Relaxed surfaces of V3Si2 (P4/mbm)

Miller indices refer to the conventional cell with roughly a = 6.3 Å, c = 3.2 Å. A slab's termination, or an adsorbate's site, needn't be the most stable one. Unless it was free, the lattice is the bulk crystal's, which may come from another functional.

A (211) slab (40 Si and 60 V atoms), relaxed in PBEsol:
100
Lattice="9.0121 0 0 -4.4213 13.4043 0 0 0 25.1679" pbc="T T F"
V 0.724 0.273 7.819
Si 2.711 2.613 7.924
Si 6.136 6.138 7.918
Si 5.061 9.404 7.949
Si -0.639 12.875 7.894
V 1.743 12.377 8.209
Si 7.285 1.314 8.252
V -0.53 5.627 8.277
Si 4.022 11.489 8.252
Si 1.736 4.711 8.4
V 4.191 4.733 8.428
Si 0.54 8.027 8.357
V 6.886 3.797 8.489
V 2.509 9.535 8.531
V 0.155 10.532 8.458
V -2.552 11.49 8.492
V 0.211 2.768 8.587
V 4.778 1.578 8.836
V -1.979 8.262 8.881
V 4.64 7.453 9.374
V 2.329 0.751 9.482
V 1.963 6.56 10.047
V 4.329 13.287 10.047
Si 6.266 0.218 10.219
Si 5.166 3.496 10.209
Si -1.545 10.195 10.216
Si -0.469 6.924 10.261
V 0.103 4.498 10.42
V 6.478 5.635 10.437
V 2.402 11.177 10.356
V -0.211 12.312 10.412
V 2.684 3.406 10.473
V 4.957 10.117 10.477
Si 4 5.48 10.72
Si 2.983 8.755 10.663
Si 0.687 2.093 10.757
V 7.203 2.401 10.822
V 0.49 9.106 10.824
Si -2.692 12.158 10.803
V 4.57 1.501 11.497
V -2.145 8.208 11.512
V 4.293 7.329 12.204
V 1.967 0.624 12.271
Si 7.467 4.274 12.291
Si 1.807 7.625 12.347
Si 0.767 10.979 12.294
Si 8.507 0.913 12.368
V 2.037 13.092 12.543
V 4.981 4.134 12.597
V 2.38 5.244 12.584
V -0.221 6.354 12.571
V -1.698 10.8 12.625
V 4.676 11.946 12.584
Si 2.953 2.862 12.821
Si 5.265 9.574 12.799
Si 6.306 6.214 12.877
V 2.793 9.863 12.897
Si -0.428 12.913 12.874
V 0.467 3.158 12.964
V 6.905 2.28 13.656
V 0.19 8.987 13.671
V 4.27 1.382 14.344
V -2.443 8.086 14.345
Si 0.76 5.008 14.448
Si 4.073 8.394 14.411
Si 3.031 11.734 14.365
Si 1.777 1.733 14.505
V 8.816 0.371 14.691
V 7.295 4.852 14.731
V 4.657 5.99 14.748
V 2.076 7.081 14.695
V 0.55 11.58 14.756
V -2.063 12.715 14.812
Si 5.23 3.564 14.907
Si -1.506 10.269 14.949
Si 6.305 0.292 14.951
Si -0.406 6.991 14.958
V 2.797 3.928 15.121
V 5.022 10.605 15.121
V 2.431 9.737 15.686
V 0.12 3.035 15.793
V 6.739 2.226 16.287
V -0.018 8.909 16.331
V 2.251 0.952 16.637
V 4.549 7.719 16.581
V 0.569 5.754 16.739
V -2.126 6.691 16.678
V 2.891 12.402 16.676
V 0.184 13.36 16.709
Si 4.22 2.461 16.811
Si 3.025 5.777 16.768
V 5.29 4.861 16.891
Si -2.524 9.174 16.916
Si -3.683 12.403 16.915
V -1.404 11.515 16.959
Si -0.301 1.083 17.219
Si -1.375 4.35 17.25
Si 2.049 7.875 17.244
V 4.036 10.215 17.349
Si 0.978 11.017 17.274

A (211) slab (20 Si and 30 V atoms), relaxed in PBEsol with the first 17 atoms held:
50
Lattice="7.0843 0 0 -2.92 8.5259 0 0 0 24.4663" pbc="T T F"
V 2.704 5.779 10.822
V 4.387 3.596 11.523
Si -0.826 7.612 11.603
Si 4.906 1.154 11.661
V -0.108 2.479 11.882
V 0.115 5.314 11.899
V 3.834 8.17 11.865
Si 1.963 3.804 12.104
V 2.482 1.361 12.242
Si 4.775 5.872 12.162
V 1.244 7.705 12.943
V 2.927 5.523 13.645
Si 0.634 1.012 13.724
Si 3.446 3.08 13.782
V 5.294 1.571 13.987
V 5.517 4.405 14.004
V -1.345 7.24 14.021
Si 4.899 5.732 7.212
Si 2.184 3.666 7.253
V -2.448 8.112 7.559
Si 0.571 2.03 7.703
V -0.241 4.35 7.747
Si 2.032 8.366 7.658
V -0.214 7.207 7.781
V 2.901 1.218 7.854
V 2.611 5.91 8.183
V 4.154 3.898 8.691
V 5.86 1.657 9.361
Si 0.636 5.681 9.508
Si 3.405 7.768 9.554
V 1.364 0.569 9.702
V -1.8 6.233 9.735
V 1.541 3.359 9.78
Si 3.456 1.908 9.992
Si -0.856 3.934 10.037
V 1.03 7.956 10.129
Si 0.557 5.711 14.223
Si 3.303 7.798 14.262
V 1.039 3.261 14.42
V 2.704 1.083 15.027
V 1.353 7.548 15.625
V 3.956 3.763 15.925
V -0.003 0.628 16.017
V 4.155 6.285 16.002
Si -0.804 2.942 16.165
Si 1.921 5.106 16.214
V -0.669 5.375 16.216
Si 4.604 1.312 16.554
V 1.69 2.475 16.646
Si -0.971 7.789 16.557

A (201) slab (20 Si and 30 V atoms), relaxed in PBEsol:
50
Lattice="6.3123 0 0 0 9.0121 0 0 0 24.7581" pbc="T T F"
Si 4.011 2.768 7.135
Si 5.458 7.274 7.135
V 4.168 0.208 7.764
V 5.3 4.714 7.764
V 6.277 2.447 8.044
V 3.191 6.953 8.044
Si 2.262 1.663 8.19
Si 0.895 6.169 8.19
V 2.045 4.078 8.343
V 1.111 8.584 8.343
Si 5.544 0.67 9.55
Si 3.924 5.176 9.55
V 4.164 2.654 9.79
V 5.304 7.16 9.79
V 3.17 0.099 10.065
V 6.299 4.605 10.065
V 1.113 1.979 10.481
V 2.043 6.485 10.481
Si 2.314 4.011 10.745
Si 0.842 8.517 10.745
Si 5.494 2.96 11.772
Si 3.975 7.466 11.772
V 5.253 0.474 12.02
V 4.215 4.98 12.02
V 3.156 2.38 12.379
V 0 6.886 12.379
V 1.059 4.286 12.738
V 2.097 8.793 12.738
Si 0.818 1.801 12.986
Si 2.338 6.307 12.986
Si 3.998 0.749 14.013
Si 5.47 5.255 14.013
V 5.199 2.781 14.278
V 4.269 7.287 14.278
V 0.013 0.155 14.693
V 3.143 4.661 14.693
V 2.148 2.106 14.968
V 1.008 6.612 14.968
Si 0.768 4.09 15.208
Si 2.388 8.596 15.208
V 4.267 0.683 16.415
V 5.202 5.189 16.415
Si 4.051 3.097 16.568
Si 5.418 7.603 16.568
V 0.035 2.313 16.714
V 3.121 6.819 16.714
V 1.012 0.046 16.994
V 2.144 4.552 16.994
Si 2.302 1.993 17.623
Si 0.855 6.499 17.623

A (100) slab (24 Si and 36 V atoms), relaxed in PBEsol:
60
Lattice="3.2161 0 0 0 12.6246 0 0 0 33.4968" pbc="T T F"
V 0 9.257 7.546
Si 0 11.706 7.842
Si 0 5.613 7.986
V 1.608 7.373 8.577
V 1.608 0.752 8.655
V 1.608 10.384 9.235
Si 0 2.409 9.396
V 1.608 4.359 9.393
Si 0 8.567 9.794
V 0 0.011 10.351
V 0 6.258 10.451
Si 0 3.941 11.215
Si 0 10.354 11.251
V 1.608 2.094 11.476
V 1.608 8.465 11.637
V 1.608 5.186 12.539
V 1.608 11.558 12.554
Si 0 0.832 12.72
Si 0 7.107 12.777
V 0 3.149 13.565
V 0 9.476 13.59
Si 0 5.466 14.431
Si 0 11.814 14.424
V 1.608 1.091 14.636
V 1.608 7.369 14.688
V 1.608 4.222 15.687
V 1.608 10.552 15.686
Si 0 2.324 15.908
Si 0 8.646 15.917
V 0 0 16.748
V 0 6.312 16.748
Si 0 3.979 17.58
Si 0 10.3 17.589
V 1.608 2.073 17.811
V 1.608 8.402 17.81
V 1.608 5.256 18.809
V 1.608 11.534 18.861
Si 0 0.811 19.073
Si 0 7.158 19.066
V 0 3.149 19.907
V 0 9.476 19.932
Si 0 5.518 20.72
Si 0 11.793 20.777
V 1.608 1.067 20.943
V 1.608 7.439 20.958
V 1.608 4.16 21.86
V 1.608 10.531 22.021
Si 0 2.271 22.245
Si 0 8.683 22.282
V 0 6.366 23.046
V 0 12.614 23.146
Si 0 4.058 23.703
V 1.608 8.266 24.104
Si 0 10.215 24.101
V 1.608 2.241 24.262
V 1.608 11.873 24.842
V 1.608 5.252 24.92
Si 0 7.012 25.511
Si 0 0.919 25.655
V 0 3.368 25.951

A (221) slab (24 Si and 36 V atoms), relaxed in PBEsol:
60
Lattice="8.9269 0 0 4.4635 7.8291 0 0 0 25.5611" pbc="T T F"
Si 6.652 3.143 7.151
V 5.096 4.924 7.72
Si 12.263 6.588 8.011
V 6.639 0.927 8.072
Si 9.917 6.496 8.092
V 4.472 2.862 8.346
V 8.827 2.977 8.408
Si 2.171 1.973 8.731
V 11.24 4.383 8.707
Si 6.791 6.037 8.988
V 0.655 0.005 9.234
V 3.842 0.071 9.286
V 6.797 3.688 9.684
V 4.458 5.362 9.985
V 8.936 5.388 10.049
Si 5.535 1.52 10.094
Si 7.882 1.463 10.053
V 11.15 7.122 10.332
Si 2.221 0.83 10.936
V 9.656 2.802 10.937
V 3.712 2.789 10.981
Si 11.158 4.802 10.965
V 6.708 6.292 11.508
V 4.45 0.184 11.84
V 8.942 0.161 11.809
Si 5.536 4.106 11.849
Si 7.871 4.112 11.896
V 6.719 1.932 12.226
Si 11.173 7.419 12.703
V 3.759 5.412 12.788
V 9.631 5.449 12.773
Si 2.217 3.443 12.859
V 2.208 1.1 13.335
V 4.477 2.848 13.721
Si 5.519 6.749 13.665
Si 7.854 6.756 13.712
V 8.912 2.871 13.752
V 6.682 4.569 14.053
V 5.215 0.243 14.58
V 8.198 0.23 14.624
Si 6.706 2.202 14.625
Si 11.159 6.059 14.596
V 2.24 3.74 15.229
Si 3.392 1.512 15.468
Si 1.045 1.57 15.508
V 4.455 5.474 15.512
V 8.932 5.5 15.576
V 6.593 7.174 15.877
V 5.085 2.961 16.275
V 8.272 3.027 16.327
Si 6.6 4.824 16.573
Si 6.756 1.059 16.83
V 11.078 6.478 16.854
V 0.1 0.055 17.153
V 4.455 0.171 17.215
V 2.288 2.105 17.489
Si 10.055 4.274 17.55
Si 3.473 4.366 17.469
V 8.294 5.938 17.841
Si 6.739 7.719 18.41

A (111) slab (32 Si and 48 V atoms), relaxed in PBEsol:
80
Lattice="7.0843 0 0 -2.92 13.8645 0 0 0 24.9972" pbc="T T F"
Si 0.748 9.527 7.236
Si -0.731 7.689 7.251
Si 4.824 4.671 7.785
V -1.643 9.945 7.835
Si 3.514 11.549 7.773
V -0.308 3.244 7.876
V 2.57 4.52 8.746
V -0.217 5.768 8.675
Si 1.958 6.996 8.731
V 4.502 6.977 8.692
V 2.71 9.378 8.681
V 1.163 11.44 8.711
Si 3.487 0.085 8.836
V 4.119 2.504 8.765
V -1.661 12.794 8.779
V 3.142 13.774 8.765
V 1.63 1.582 9.497
V 0.158 8.496 9.525
Si 6.253 2.028 9.855
Si 0.629 3.86 9.938
Si 4.794 8.982 9.929
Si -0.8 10.793 9.911
V 5.242 4.315 10.304
V 3.852 11.284 10.302
Si 3.376 5.89 10.547
Si 1.936 12.786 10.581
V 6.974 0.085 11.17
V 4.378 1.281 11.175
V 2.712 3.561 11.168
V 0.99 5.874 11.181
V 5.512 7.003 11.176
V 2.892 8.217 11.171
V 1.263 10.484 11.19
V -0.457 12.803 11.167
Si 1.966 1.285 11.826
Si 0.499 8.21 11.84
V 0.092 2.777 12.083
V -1.342 9.72 12.106
Si 4.771 3.232 12.502
Si -0.84 5.053 12.496
Si 3.329 10.171 12.501
Si -2.282 11.992 12.496
V 3.83 5.504 12.892
V 2.397 12.447 12.914
Si 3.442 0.075 13.171
Si 1.99 7.014 13.157
V 1.031 0.079 13.822
V 5.519 1.274 13.827
V 2.945 2.421 13.83
V 1.226 4.74 13.807
V -0.403 7.007 13.826
V 4.061 8.221 13.821
V 1.499 9.35 13.816
V -0.223 11.663 13.829
Si 0.553 2.438 14.416
Si -0.887 9.334 14.45
V 5.721 3.94 14.695
V 4.331 10.909 14.693
Si 3.289 4.431 15.086
Si 4.779 6.242 15.068
Si 1.859 11.364 15.059
Si 3.32 13.196 15.142
V 2.331 6.728 15.472
V 0.859 13.642 15.5
Si 1.921 1.274 16.161
V 6.431 1.45 16.232
V 4.149 2.43 16.218
V -1.631 12.72 16.232
V 1.326 3.784 16.286
V -0.221 5.846 16.316
Si 0.531 8.228 16.266
V 5.072 8.247 16.306
V 2.706 9.456 16.322
V -0.081 10.704 16.251
V 2.797 11.98 17.121
Si 6.059 3.675 17.225
V 4.131 5.279 17.162
Si 4.749 10.553 17.212
Si 3.22 7.535 17.746
Si 1.741 5.697 17.762
